Relaxed structures from a DFT study of these cases:
- tricarbonyl(cycloheptatriene)molybdenum adsorbed on a full inhibitor layer of butylphosphonic acid (bound by BuPO3H2 + OH* → PC4H10O3* + H2O; 3.4 per nm²) on amorphous SiO2 with 4.1 OH per nm²
- the reaction [C4H10O3P]* + Mo(cht)(CO)3 → [C4H10O3P]Mo(cht)(CO)2* + CO (Mo(cht)(CO)3 = tricarbonyl(cycloheptatriene)molybdenum) at a full inhibitor layer of butylphosphonic acid (bound by BuPO3H2 + OH* → PC4H10O3* + H2O; 3.4 per nm²) on amorphous SiO2 with 4.1 OH per nm²
- the reaction O-H* + Mo(cht)(CO)3 → O-Mo(CO)3(cht·H)* (Mo(cht)(CO)3 = tricarbonyl(cycloheptatriene)molybdenum) at a full inhibitor layer of butylphosphonic acid (bound by BuPO3H2 + OH* → PC4H10O3* + H2O; 3.4 per nm²) on amorphous SiO2 with 4.1 OH per nm²
- the reaction Mo(cht)(CO)3 → Mo(cht)(CO)2* + CO (Mo(cht)(CO)3 = tricarbonyl(cycloheptatriene)molybdenum) at a full inhibitor layer of butylphosphonic acid (bound by BuPO3H2 + OH* → PC4H10O3* + H2O; 3.4 per nm²) on amorphous SiO2 with 4.1 OH per nm²
- tricarbonyl(cycloheptatriene)molybdenum adsorbed on a full inhibitor layer of butylphosphonic acid (bound by BuPO3H2 + OH* → PC4H10O3* + H2O; 3.4 per nm²), less one molecule per cell, on amorphous SiO2 with 4.1 OH per nm²
- the reaction O-H* + Mo(cht)(CO)3 → O-Mo(CO)3(cht·H)* (Mo(cht)(CO)3 = tricarbonyl(cycloheptatriene)molybdenum) at a full inhibitor layer of butylphosphonic acid (bound by BuPO3H2 + OH* → PC4H10O3* + H2O; 3.4 per nm²), less one molecule per cell, on amorphous SiO2 with 4.1 OH per nm²
- the reaction [C4H10O3P]* + Mo(cht)(CO)3 → [C4H10O3P]Mo(cht)(CO)2* + CO (Mo(cht)(CO)3 = tricarbonyl(cycloheptatriene)molybdenum) at a full inhibitor layer of butylphosphonic acid (bound by BuPO3H2 + OH* → PC4H10O3* + H2O; 3.4 per nm²), less one molecule per cell, on amorphous SiO2 with 4.1 OH per nm²
- the reaction Mo(cht)(CO)3 → Mo(cht)(CO)2* + CO (Mo(cht)(CO)3 = tricarbonyl(cycloheptatriene)molybdenum) at a full inhibitor layer of butylphosphonic acid (bound by BuPO3H2 + OH* → PC4H10O3* + H2O; 3.4 per nm²), less one molecule per cell, on amorphous SiO2 with 4.1 OH per nm²

They can include metastable forms and reference structures, such as a clean host or a free molecule. Learned potentials proposed many of the starting structures, and made any amorphous part.

A slab (C16H48O68P4Si29), relaxed in r2SCAN+rVV10 with the first 34 atoms held:
165
Lattice="12.0481 0 0 -0.1842 12.0409 0 0 0 30" pbc="T T F"
H 6.495 8.504 6
H 1.397 2.37 6.221
H 5.891 4.253 6.189
H 11.44 11.547 6.236
O 0.269 11.591 6.618
O 0.771 2.226 6.933
O 8.161 3.645 7.092
H 10.633 4.226 7.212
Si 6.606 3.958 7.436
Si 6.571 8.685 7.449
Si 0.771 0.764 7.654
O 7.192 10.182 7.744
H 2.94 4.14 7.884
Si 9.444 3.98 8.027
O 5.941 2.668 8.148
O 7.549 7.546 8.092
O 5.076 8.57 8.086
O 2.237 0.405 8.21
O 6.488 5.182 8.481
O 9.145 0.083 8.704
O 11.695 0.874 8.784
O 9.067 5.368 8.81
O 3.884 10.753 8.875
O 9.703 2.679 8.951
Si 7.654 6.183 8.968
Si 7.948 10.878 9.001
Si 3.326 0.06 9.346
Si 10.2 1.178 9.301
Si 4.285 9.267 9.312
O 8.806 9.659 9.647
O 2.968 8.441 9.835
O 6.863 11.426 10.101
O 5.329 9.28 10.562
O 2.308 11.819 10.685
Si 3.006 4.302 9.33
O 3.007 5.897 9.463
O 4.47 1.165 9.658
Si 5.356 2.519 9.665
O 4.374 3.749 9.986
O 1.792 3.611 10.153
O 7.327 6.45 10.527
Si 2.857 7.025 10.578
O 6.514 2.632 10.811
O 10.316 1.093 10.903
Si 9.196 9.477 11.212
O 1.416 6.808 11.293
O 11.711 3.279 11.527
O 10.683 10.014 11.452
O 4.142 7.029 11.578
Si 1.28 3.323 11.666
Si 7.085 11.48 11.707
O 9.017 3.167 11.784
O 9.009 7.973 11.752
Si 10.438 2.368 11.91
Si 4.974 8.397 11.921
Si 7.579 2.442 12.019
Si 7.679 7.064 11.974
Si 2.005 0.304 12.131
O 7.898 0.863 12.096
O 8.185 10.372 12.101
O 1.955 1.937 12.205
O 0.311 11.841 12.331
O 6.413 7.945 12.521
O 1.655 4.585 12.647
Si 1.155 6.133 12.746
O 5.837 11.24 12.697
Si 11.428 10.61 12.751
O 3.963 9.241 12.86
O 8.033 5.923 13.052
O 11.671 6.188 13.308
O 0.28 9.371 13.262
O 2.741 11.622 13.255
O 10.748 1.812 13.38
O 7.066 2.814 13.526
O 1.909 7.178 13.757
O 10.35 11.219 13.826
Si 3.362 10.288 13.95
H 5.784 4.273 14.04
O 5.331 5.112 14.241
Si 1.133 8.508 14.332
H 7.922 10.209 14.301
Si 10.301 0.686 14.431
Si 5.95 11.255 14.359
Si 8.519 5.701 14.581
O 9.138 4.224 14.732
O 6.219 0.747 14.798
O 8.785 1.029 14.834
Si 7.382 1.85 14.849
Si 11.275 6.561 14.854
O 2.261 9.518 14.878
O 7.142 10.291 14.858
O 4.555 10.698 14.935
O 9.685 6.782 14.976
H 4.048 7.304 14.978
H 5.645 8.055 15.085
O 0.013 7.908 15.35
H 9.506 4.023 15.629
P 5.698 5.761 15.641
O 7.275 5.998 15.595
C 4.95 7.383 15.594
O 11.306 0.799 15.69
O 11.828 5.34 15.779
O 7.221 2.73 16.192
O 5.312 4.984 16.833
H 2.465 7.812 17.039
C 4.611 7.892 17.004
H 4.558 8.983 16.977
H -0.043 10.61 17.036
O 10.292 3.91 17.142
P 11.53 4.764 17.23
P 11.565 0.827 17.251
H 5.003 3.457 17.277
H 3.237 6.257 17.332
O 0.775 1.577 17.515
O 5.108 2.503 17.545
P 6.632 2.138 17.602
H 0.792 2.989 17.6
C 3.302 7.325 17.554
H 10.357 10.815 17.634
H 10.219 2.424 17.684
O 0.751 4.042 17.693
H 5.429 7.643 17.689
O 6.894 0.706 17.765
C 11.389 11.159 17.756
O 10.292 1.445 17.908
H 10.506 6.791 17.861
H 0.191 6.792 18.194
C 11.325 6.193 18.279
H 7.23 4.251 18.503
H 1.79 10.208 18.62
H 8.479 3.03 18.744
C 7.406 3.214 18.806
H 1.74 11.932 18.928
C 3.183 7.536 19.057
C -0.149 10.928 19.184
H 3.319 8.586 19.324
C 1.371 10.969 19.29
H 2.21 7.216 19.439
H 11.537 9.952 19.522
H 3.947 6.958 19.583
C 11.036 5.833 19.736
H 10.118 5.238 19.788
H 11.455 11.667 19.861
H 11.842 5.2 20.121
C 6.89 2.952 20.223
H 10.09 7.703 20.212
H 5.859 3.306 20.295
H 6.866 1.873 20.409
H 9.688 2.948 20.535
H 11.813 7.666 20.541
C 10.894 7.073 20.61
C 1.853 10.727 20.713
H 2.941 10.776 20.776
H 7.876 4.687 21.03
H 1.539 9.746 21.079
C 7.753 3.628 21.288
H 1.447 11.48 21.393
C 9.117 2.97 21.466
H 9.003 1.936 21.8
C 10.609 6.73 22.065
H 9.721 3.497 22.207
H 7.22 3.608 22.244
H 9.683 6.158 22.158
H 11.415 6.126 22.489
H 10.509 7.629 22.673

A slab (C16H48O68P4Si29), relaxed in r2SCAN+rVV10 with the first 34 atoms held:
165
Lattice="12.0481 0 0 -0.1842 12.0409 0 0 0 30" pbc="T T F"
H 6.495 8.504 6
H 1.397 2.37 6.221
H 5.891 4.253 6.189
H 11.44 11.547 6.236
O 0.269 11.591 6.618
O 0.771 2.226 6.933
O 8.161 3.645 7.092
H 10.633 4.226 7.212
Si 6.606 3.958 7.436
Si 6.571 8.685 7.449
Si 0.771 0.764 7.654
O 7.192 10.182 7.744
H 2.94 4.14 7.884
Si 9.444 3.98 8.027
O 5.941 2.668 8.148
O 7.549 7.546 8.092
O 5.076 8.57 8.086
O 2.237 0.405 8.21
O 6.488 5.182 8.481
O 9.145 0.083 8.704
O 11.695 0.874 8.784
O 9.067 5.368 8.81
O 3.884 10.753 8.875
O 9.703 2.679 8.951
Si 7.654 6.183 8.968
Si 7.948 10.878 9.001
Si 3.326 0.06 9.346
Si 10.2 1.178 9.301
Si 4.285 9.267 9.312
O 8.806 9.659 9.647
O 2.968 8.441 9.835
O 6.863 11.426 10.101
O 5.329 9.28 10.562
O 2.308 11.819 10.685
Si 2.998 4.309 9.329
O 3.016 5.903 9.466
O 4.472 1.164 9.663
Si 5.349 2.524 9.657
O 4.36 3.744 9.986
O 1.78 3.632 10.154
O 7.323 6.456 10.526
Si 2.861 7.029 10.583
O 6.526 2.678 10.775
O 10.309 1.082 10.906
Si 9.221 9.476 11.203
O 1.418 6.813 11.293
O 10.725 9.981 11.414
O 11.717 3.262 11.539
O 4.14 7.041 11.59
Si 1.283 3.331 11.67
O 9.013 7.974 11.746
Si 7.108 11.463 11.718
O 9.039 3.162 11.772
Si 10.45 2.348 11.923
Si 4.977 8.409 11.928
Si 7.583 2.472 11.976
Si 7.68 7.076 11.97
Si 2 0.316 12.121
O 7.835 0.888 12.086
O 8.254 10.41 12.081
O 1.975 1.948 12.196
O 0.301 11.868 12.295
O 6.415 7.954 12.526
O 1.643 4.592 12.655
Si 1.144 6.141 12.744
Si 11.445 10.612 12.71
O 5.915 11.139 12.764
O 3.965 9.249 12.875
O 8.019 5.921 13.043
O 0.337 9.4 13.219
O 2.719 11.624 13.249
O 11.652 6.214 13.287
O 10.756 1.795 13.401
O 7.076 2.896 13.475
O 1.896 7.177 13.766
O 10.369 11.202 13.784
Si 3.348 10.3 13.95
H 5.832 4.24 13.992
O 5.322 5.028 14.258
Si 1.133 8.524 14.317
Si 10.259 0.64 14.406
Si 5.924 11.328 14.408
Si 8.516 5.694 14.565
O 6.121 0.869 14.688
O 8.727 1.011 14.731
O 9.172 4.23 14.707
Si 7.365 1.885 14.756
Si 11.247 6.603 14.824
H 4.044 7.176 14.943
O 2.264 9.517 14.891
O 4.516 10.755 14.943
O 9.656 6.8 14.96
H 5.614 7.959 15.116
O 7.147 10.537 15.101
O -0.025 7.958 15.313
H 9.539 4.017 15.598
O 7.27 5.94 15.593
C 4.912 7.275 15.601
P 5.699 5.667 15.656
O 11.113 0.666 15.772
O 11.806 5.397 15.765
H 7.347 10.89 15.982
O 7.276 2.717 16.144
O 1.004 1.941 16.765
H 2.39 7.362 16.805
H 0.554 10.854 16.843
O 5.349 4.873 16.851
H 4.344 8.881 16.901
C 4.487 7.799 16.979
P 11.939 0.997 17.066
O 10.353 3.897 17.144
P 11.52 4.844 17.222
H 0.963 3.262 17.335
H 5.109 3.319 17.297
H 2.982 0.454 17.495
O 7.024 0.544 17.489
P 6.756 1.995 17.5
H 3.331 6.063 17.514
C 3.211 7.148 17.502
H 2.87 10.744 17.49
O 5.232 2.361 17.556
O 0.784 4.219 17.726
H 5.295 7.646 17.702
C 0.218 11.451 17.697
H 10.612 2.47 17.835
H 10.308 6.761 17.808
O 10.909 1.548 18.109
H -0.017 6.958 18.128
H 11.36 10.976 18.085
C 2.725 11.616 18.14
C 11.189 6.269 18.241
H 7.463 3.988 18.542
H 8.642 2.689 18.729
H 4.807 11.684 18.735
C 7.579 2.926 18.786
C 1.33 11.537 18.753
C 2.847 7.641 18.894
H 2.646 8.716 18.898
C 3.819 11.661 19.195
H 1.964 7.129 19.281
H 1.346 0.356 19.41
H 1.265 10.651 19.393
H 3.664 7.456 19.596
H 11.571 8.685 19.573
C 10.931 5.914 19.707
H 3.906 0.517 19.813
H 10.204 5.097 19.755
H 3.766 10.791 19.857
H 9.45 7.425 20.084
C 7.031 2.616 20.178
H 5.973 2.89 20.224
H 11.858 5.539 20.152
H 7.082 1.538 20.362
C 10.405 7.102 20.511
C 11.367 8.283 20.567
H 0.275 7.993 21.008
H 7.771 4.432 21.056
H 8.855 3.064 21.22
H 10.955 9.095 21.168
C 7.8 3.357 21.266
H 10.187 6.762 21.527
C 7.248 3.086 22.657
H 6.206 3.405 22.731
H 7.283 2.02 22.891
H 7.814 3.614 23.425

A slab (C26H56MoO71P4Si29), relaxed in r2SCAN+rVV10 with the first 34 atoms held:
187
Lattice="12.0481 0 0 -0.1842 12.0409 0 0 0 32.5" pbc="T T F"
H 6.495 8.504 6
H 1.397 2.37 6.221
H 5.891 4.253 6.189
H 11.44 11.547 6.236
O 0.269 11.591 6.618
O 0.771 2.226 6.933
O 8.161 3.645 7.092
H 10.633 4.226 7.212
Si 6.606 3.958 7.436
Si 6.571 8.685 7.449
Si 0.771 0.764 7.654
O 7.192 10.182 7.744
H 2.94 4.14 7.884
Si 9.444 3.98 8.027
O 5.941 2.668 8.148
O 7.549 7.546 8.092
O 5.076 8.57 8.086
O 2.237 0.405 8.21
O 6.488 5.182 8.481
O 9.145 0.083 8.704
O 11.695 0.874 8.784
O 9.067 5.368 8.81
O 3.884 10.753 8.875
O 9.703 2.679 8.951
Si 7.654 6.183 8.968
Si 7.948 10.878 9.001
Si 3.326 0.06 9.347
Si 10.2 1.178 9.301
Si 4.285 9.267 9.312
O 8.806 9.659 9.647
O 2.968 8.441 9.835
O 6.863 11.426 10.101
O 5.329 9.28 10.562
O 2.308 11.819 10.685
Si 3.002 4.316 9.327
O 3.061 5.91 9.462
O 4.476 1.157 9.663
Si 5.347 2.519 9.652
O 4.35 3.729 9.991
O 1.765 3.673 10.153
O 7.297 6.483 10.506
Si 2.881 7.029 10.58
O 6.531 2.686 10.756
O 10.318 1.08 10.905
Si 9.253 9.472 11.182
O 1.43 6.806 11.268
O 10.761 9.98 11.352
O 11.716 3.266 11.552
O 4.145 7.051 11.607
Si 1.281 3.351 11.667
O 9.033 7.97 11.727
O 9.044 3.154 11.76
Si 7.117 11.431 11.765
Si 10.453 2.342 11.925
Si 7.591 2.457 11.944
Si 7.686 7.091 11.939
Si 4.984 8.423 11.933
Si 1.999 0.343 12.11
O 7.834 0.879 12.059
O 8.31 10.41 12.066
O 1.986 1.973 12.178
O 0.295 11.905 12.277
O 6.429 7.961 12.525
O 1.635 4.606 12.664
Si 1.139 6.155 12.721
Si 11.46 10.624 12.653
O 3.965 9.29 12.839
O 8.035 5.887 12.95
O 6.093 11.081 12.98
O 0.365 9.417 13.142
O 11.637 6.248 13.225
O 2.716 11.666 13.24
O 10.747 1.781 13.405
O 7.075 2.876 13.442
O 10.361 11.176 13.728
O 1.878 7.19 13.754
H 5.893 4.149 13.857
Si 3.35 10.337 13.921
O 5.343 4.925 14.096
Si 1.126 8.556 14.273
Si 10.246 0.601 14.378
Si 8.545 5.663 14.459
H 4.095 7.119 14.543
O 9.262 4.232 14.595
O 8.717 0.99 14.717
Si 7.359 1.872 14.729
Si 5.99 11.288 14.676
O 6.102 0.893 14.777
Si 11.238 6.648 14.758
O 2.247 9.548 14.848
O 9.64 6.803 14.875
O 4.476 10.759 14.944
H 5.577 7.974 14.977
O -0.073 8.022 15.243
C 4.854 7.23 15.322
P 5.683 5.652 15.449
H 9.673 4.004 15.461
O 7.261 5.884 15.451
O 11.842 5.475 15.705
O 11.097 0.556 15.75
O 6.903 10.692 15.81
O 7.354 2.878 16.022
H 9.913 9.816 16.202
O 1.104 1.858 16.367
H 2.89 5.937 16.463
C 4.214 7.657 16.646
H 7.01 8.61 16.598
H 3.965 8.713 16.559
O 5.291 4.949 16.693
O 3.734 0.522 16.895
P 0.058 0.935 16.896
H 1.132 3.104 16.919
H 2.077 7.429 16.899
H 9.313 7.624 16.899
O 10.527 3.804 16.994
P 11.708 4.738 17.093
C 2.985 6.838 17.074
C 9.382 9.728 17.144
H 1.473 11.28 17.051
C 4.746 0.098 17.211
H -0.163 10.639 17.217
H 5.211 3.588 17.287
O 1.008 4.068 17.376
H 4.961 7.585 17.435
P 7.008 2.519 17.527
C 0.51 11.435 17.543
H 9.499 11.792 17.535
C 7.386 8.266 17.563
C 8.909 8.382 17.562
H 10.831 2.427 17.719
O 5.476 2.689 17.697
H 7.105 7.213 17.677
O 7.436 1.117 17.816
H 8.127 4.571 17.827
C 9.14 10.83 17.869
O 11.213 1.547 18.031
H 10.547 6.493 18.123
Mo 6.16 11.257 18.11
H 0.241 6.735 18.193
C 11.496 5.995 18.336
C 7.84 3.767 18.511
C 3.062 6.434 18.542
H 9.264 8.179 18.583
C 4.602 10.216 18.613
H 3.971 5.853 18.711
C 6.762 9.029 18.707
H 2.222 5.807 18.838
H 8.768 3.328 18.885
O 3.617 9.74 19
C 8.4 10.855 19.104
C 0.658 11.397 19.07
H 2.763 0.317 19.198
H 6.062 4.741 19.225
H 3.087 7.312 19.19
H 6.006 8.458 19.238
H 1.034 10.404 19.335
H 1.415 1.411 19.419
H 11.715 11.492 19.524
C 6.981 4.327 19.647
C 7.484 9.913 19.562
C 1.778 0.406 19.66
H 8.088 6.164 19.7
H 10.724 4.666 19.842
C 11.49 5.445 19.764
H 8.648 11.661 19.79
C 5.672 12.031 19.801
H 0.357 8.138 19.923
H 0.4 4.96 19.973
H 6.677 3.527 20.33
C 7.715 5.42 20.414
H 10.255 7.005 20.589
H 7.142 10.012 20.587
O 5.545 0.46 20.814
C 11.221 6.533 20.803
H 8.599 4.998 20.904
C 0.26 7.599 20.868
H 5.945 6.541 20.969
H 1.232 7.155 21.093
C 1.909 0.252 21.169
C 6.826 6.102 21.445
H 2.114 11.303 21.424
H 2.591 0.994 21.587
H 0.04 8.338 21.64
H 0.941 0.368 21.662
H 11.118 6.058 21.783
H 7.359 6.899 21.967
H 6.473 5.389 22.193

A slab (C26H56MoO71P4Si29), relaxed in r2SCAN+rVV10 with the first 34 atoms held:
187
Lattice="12.0481 0 0 -0.1842 12.0409 0 0 0 32.5" pbc="T T F"
H 6.495 8.504 6
H 1.397 2.37 6.221
H 5.891 4.253 6.189
H 11.44 11.547 6.236
O 0.269 11.591 6.618
O 0.771 2.226 6.933
O 8.161 3.645 7.092
H 10.633 4.226 7.212
Si 6.606 3.958 7.436
Si 6.571 8.685 7.449
Si 0.771 0.764 7.654
O 7.192 10.182 7.744
H 2.94 4.14 7.884
Si 9.444 3.98 8.027
O 5.941 2.668 8.148
O 7.549 7.546 8.092
O 5.076 8.57 8.086
O 2.237 0.405 8.21
O 6.488 5.182 8.481
O 9.145 0.083 8.704
O 11.695 0.874 8.784
O 9.067 5.368 8.81
O 3.884 10.753 8.875
O 9.703 2.679 8.951
Si 7.654 6.183 8.968
Si 7.948 10.878 9.001
Si 3.326 0.06 9.347
Si 10.2 1.178 9.301
Si 4.285 9.267 9.312
O 8.806 9.659 9.647
O 2.968 8.441 9.835
O 6.863 11.426 10.101
O 5.329 9.28 10.562
O 2.308 11.819 10.685
Si 3.001 4.316 9.327
O 3.057 5.91 9.462
O 4.476 1.158 9.663
Si 5.346 2.52 9.652
O 4.349 3.73 9.99
O 1.764 3.673 10.153
O 7.3 6.482 10.508
Si 2.88 7.029 10.581
O 6.53 2.686 10.757
O 10.319 1.081 10.905
Si 9.254 9.472 11.181
O 1.431 6.806 11.273
O 10.762 9.982 11.349
O 11.715 3.268 11.555
O 4.146 7.05 11.606
Si 1.28 3.351 11.668
O 9.035 7.971 11.727
O 9.043 3.154 11.761
Si 7.117 11.43 11.765
Si 10.453 2.342 11.925
Si 7.59 2.456 11.945
Si 7.688 7.092 11.94
Si 4.985 8.422 11.932
Si 2.001 0.343 12.111
O 7.833 0.878 12.059
O 8.312 10.411 12.065
O 1.984 1.973 12.178
O 0.299 11.899 12.282
O 6.429 7.961 12.524
O 1.639 4.605 12.664
Si 1.144 6.154 12.726
Si 11.461 10.619 12.653
O 3.964 9.289 12.839
O 8.037 5.893 12.958
O 6.094 11.078 12.979
O 0.36 9.406 13.139
O 11.644 6.244 13.239
O 2.724 11.67 13.237
O 10.747 1.778 13.404
O 7.076 2.873 13.445
O 10.361 11.171 13.727
O 1.885 7.19 13.756
H 5.91 4.135 13.902
Si 3.352 10.339 13.919
O 5.348 4.9 14.151
Si 1.129 8.556 14.273
Si 10.246 0.596 14.376
Si 8.551 5.675 14.466
H 4.107 7.095 14.543
O 9.264 4.241 14.603
O 8.718 0.984 14.716
Si 7.361 1.866 14.728
Si 5.991 11.281 14.677
O 6.105 0.887 14.779
Si 11.245 6.648 14.77
O 2.244 9.556 14.844
O 9.648 6.814 14.88
O 4.476 10.756 14.944
H 5.569 7.973 14.999
C 4.85 7.221 15.335
O -0.062 8.021 15.251
H 9.67 4.007 15.469
P 5.699 5.655 15.485
O 7.273 5.904 15.463
O 11.094 0.556 15.75
O 11.839 5.477 15.724
O 6.901 10.679 15.809
O 7.357 2.874 16.021
H 9.912 9.708 16.23
O 1.111 1.834 16.383
H 2.921 5.878 16.476
H 3.891 8.692 16.535
C 4.179 7.648 16.644
H 6.978 8.585 16.641
O 5.337 4.97 16.749
O 3.721 0.515 16.898
P 0.058 0.913 16.9
H 1.136 3.088 16.921
H 2.048 7.342 16.876
O 10.534 3.787 17.001
H 9.256 7.542 16.959
H 1.465 11.25 17.035
P 11.713 4.723 17.104
C 2.976 6.792 17.073
C 4.733 0.09 17.214
C 9.37 9.65 17.168
H 11.874 10.611 17.162
H 5.219 3.589 17.306
O 1.016 4.054 17.372
H 4.919 7.619 17.441
P 7.007 2.503 17.521
C 0.496 11.396 17.519
H 9.512 11.722 17.505
C 7.344 8.239 17.61
C 8.869 8.321 17.61
H 10.837 2.402 17.73
O 5.475 2.676 17.688
H 7.039 7.194 17.732
O 7.433 1.097 17.796
H 8.081 4.572 17.851
C 9.138 10.774 17.862
O 11.214 1.519 18.039
Mo 6.148 11.249 18.108
H 10.558 6.468 18.162
H 0.252 6.705 18.23
C 11.507 5.965 18.364
C 7.837 3.74 18.518
C 3.053 6.415 18.548
H 9.219 8.125 18.634
C 4.591 10.198 18.597
H 3.993 5.892 18.74
C 6.735 9.027 18.746
H 2.246 5.744 18.84
H 8.786 3.315 18.851
O 3.605 9.717 18.976
C 0.627 11.31 19.045
C 8.393 10.844 19.093
H 2.732 0.224 19.207
H 3.019 7.302 19.183
H 6.055 4.647 19.31
H 5.981 8.47 19.296
H 0.993 10.306 19.28
H 1.384 1.304 19.484
H 11.68 11.396 19.493
C 7.469 9.924 19.578
C 1.749 0.29 19.677
C 6.995 4.241 19.694
H 10.748 4.602 19.847
C 11.506 5.39 19.783
H 8.067 6.097 19.779
H 8.65 11.666 19.756
C 5.653 12.033 19.791
H 0.422 4.912 19.982
H 0.324 8.102 19.992
H 6.727 3.411 20.356
C 7.724 5.324 20.479
H 10.25 6.913 20.643
H 7.132 10.05 20.601
O 5.525 0.466 20.802
C 11.225 6.455 20.843
H 8.627 4.904 20.935
C 0.246 7.537 20.923
H 5.954 6.404 21.105
H 1.228 7.105 21.129
C 1.887 0.066 21.176
H 2.099 11.109 21.38
C 6.847 5.956 21.549
H 2.567 0.79 21.626
H 0.919 0.15 21.678
H 0.021 8.253 21.715
H 11.135 5.959 21.814
H 7.381 6.738 22.093
H 6.514 5.211 22.275

A slab (C26H56MoO71P4Si29), relaxed in r2SCAN+rVV10 with the first 34 atoms held:
187
Lattice="12.0481 0 0 -0.1842 12.0409 0 0 0 32.5" pbc="T T F"
H 6.495 8.504 6
H 1.397 2.37 6.221
H 5.891 4.253 6.189
H 11.44 11.547 6.236
O 0.269 11.591 6.618
O 0.771 2.226 6.933
O 8.161 3.645 7.092
H 10.633 4.226 7.212
Si 6.606 3.958 7.436
Si 6.571 8.685 7.449
Si 0.771 0.764 7.654
O 7.192 10.182 7.744
H 2.94 4.14 7.884
Si 9.444 3.98 8.027
O 5.941 2.668 8.148
O 7.549 7.546 8.092
O 5.076 8.57 8.086
O 2.237 0.405 8.21
O 6.488 5.182 8.481
O 9.145 0.083 8.704
O 11.695 0.874 8.784
O 9.067 5.368 8.81
O 3.884 10.753 8.875
O 9.703 2.679 8.951
Si 7.654 6.183 8.968
Si 7.948 10.878 9.001
Si 3.326 0.06 9.347
Si 10.2 1.178 9.301
Si 4.285 9.267 9.312
O 8.806 9.659 9.647
O 2.968 8.441 9.835
O 6.863 11.426 10.101
O 5.329 9.28 10.562
O 2.308 11.819 10.685
Si 3.009 4.313 9.334
O 3.015 5.905 9.497
O 4.471 1.165 9.663
Si 5.356 2.521 9.662
O 4.374 3.749 9.983
O 1.797 3.635 10.168
O 7.296 6.477 10.507
Si 2.856 7.04 10.604
O 6.527 2.655 10.787
O 10.321 1.073 10.901
Si 9.22 9.464 11.201
O 1.414 6.84 11.322
O 10.724 9.97 11.405
O 11.724 3.26 11.519
O 4.129 7.061 11.623
O 9.054 3.173 11.718
Si 1.284 3.336 11.677
O 9.017 7.959 11.737
Si 7.122 11.469 11.716
Si 10.453 2.353 11.898
Si 7.667 7.078 11.949
Si 4.984 8.424 11.944
Si 7.612 2.467 11.972
Si 1.998 0.324 12.12
O 7.886 0.879 12.063
O 8.245 10.387 12.092
O 1.979 1.956 12.207
O 0.291 11.89 12.275
O 6.436 7.989 12.513
O 1.602 4.608 12.669
Si 11.467 10.61 12.683
Si 1.091 6.152 12.757
O 5.942 11.179 12.793
O 3.988 9.28 12.894
O 7.962 5.879 12.978
O 0.412 9.419 13.149
O 11.589 6.261 13.258
O 2.698 11.626 13.262
O 10.734 1.812 13.383
O 7.191 2.864 13.486
O 1.862 7.148 13.82
O 10.382 11.18 13.765
Si 3.339 10.308 13.969
Si 1.111 8.54 14.312
Si 10.328 0.631 14.395
Si 5.91 11.353 14.434
Si 8.384 5.742 14.532
H 3.892 6.47 14.496
O 6.192 0.878 14.745
O 4.797 6.712 14.742
O 8.784 0.928 14.77
Si 7.455 1.882 14.758
O 9.081 4.321 14.813
Si 11.108 6.7 14.767
O 9.508 6.901 14.849
O 2.264 9.503 14.902
H 7.934 10.471 15.005
O 4.495 10.808 14.966
O 11.918 8.044 15.233
O 7.01 10.481 15.272
O 7.044 6.009 15.432
O 5.114 4.275 15.467
O 11.308 0.644 15.675
H 9.428 4.189 15.728
P 5.53 5.678 15.703
O 11.626 5.527 15.763
O 7.434 2.68 16.181
O 0.82 2.497 16.35
H 5.081 3.158 16.597
P 0.012 1.35 16.866
H 1.956 0.099 17.062
H 0.843 3.637 17.181
O 5.225 2.465 17.323
O 10.18 4.193 17.307
P 11.363 5.126 17.276
H 3.071 6.245 17.325
C 5.247 6.203 17.386
H 5.409 7.284 17.428
H 0.34 11.159 17.433
O 6.951 0.607 17.538
P 6.73 2.073 17.477
C 1.011 0.075 17.616
O 10.373 10.357 17.584
C 9.198 10.503 17.62
H 10.589 2.684 17.72
H 10.413 7.254 17.654
O 8.064 7.538 17.703
C 7.716 8.66 17.695
O 0.642 4.501 17.756
Mo 7.342 10.532 17.808
O 10.958 1.764 17.898
H 3.745 4.719 17.855
C 3.872 5.803 17.931
H 6.044 5.757 17.991
H 4.47 9.19 18.092
C 11.13 6.63 18.195
H 0.038 7.165 18.193
H 3.963 11.529 18.245
H 7.86 3.931 18.333
C 7.445 3.037 18.812
C 4.921 9.771 18.891
H 2.929 1.614 18.963
C 4.645 11.092 18.972
C 1.25 0.27 19.116
H 1.391 2.425 19.166
H 8.303 2.474 19.194
C 3.723 6.238 19.387
H 3.711 7.329 19.433
C 1.972 1.558 19.496
H 5.558 3.817 19.527
H 1.657 11.458 19.464
H 0.289 0.214 19.636
H 9.615 5.964 19.556
H 1.576 6.075 19.628
C 10.618 6.396 19.617
H 5.75 8.001 19.776
H 10.042 8.451 19.815
C 7.201 9.56 19.8
C 6.496 3.438 19.944
H 4.62 5.922 19.931
C 5.773 9.08 19.926
H 2.444 4.601 20.013
C 7.485 10.944 20.029
C 5.189 11.975 19.985
C 2.488 5.69 20.082
H 11.248 5.666 20.138
H 7.964 8.843 20.084
H 4.76 0.774 20.293
H 7.25 5.426 20.276
C 10.572 7.698 20.407
H 8.487 11.184 20.371
C 6.465 11.895 20.432
H 6.229 2.562 20.537
H 11.591 8.078 20.53
C 2.219 9.161 20.653
C 7.121 4.497 20.848
H 5.382 9.291 20.933
C 2.192 1.647 21.001
H 6.987 0.634 21.112
H 8.13 4.181 21.137
H 2.482 5.967 21.139
H 2.775 2.53 21.274
H 2.723 0.768 21.376
H 1.238 1.703 21.53
H 8.885 7.155 21.653
O 2.608 9.404 21.683
H 5.27 5.056 21.841
C 9.908 7.524 21.765
C 6.29 4.76 22.096
H 9.861 8.466 22.313
H 10.451 6.803 22.381
H 6.225 3.862 22.714
H 6.724 5.555 22.706
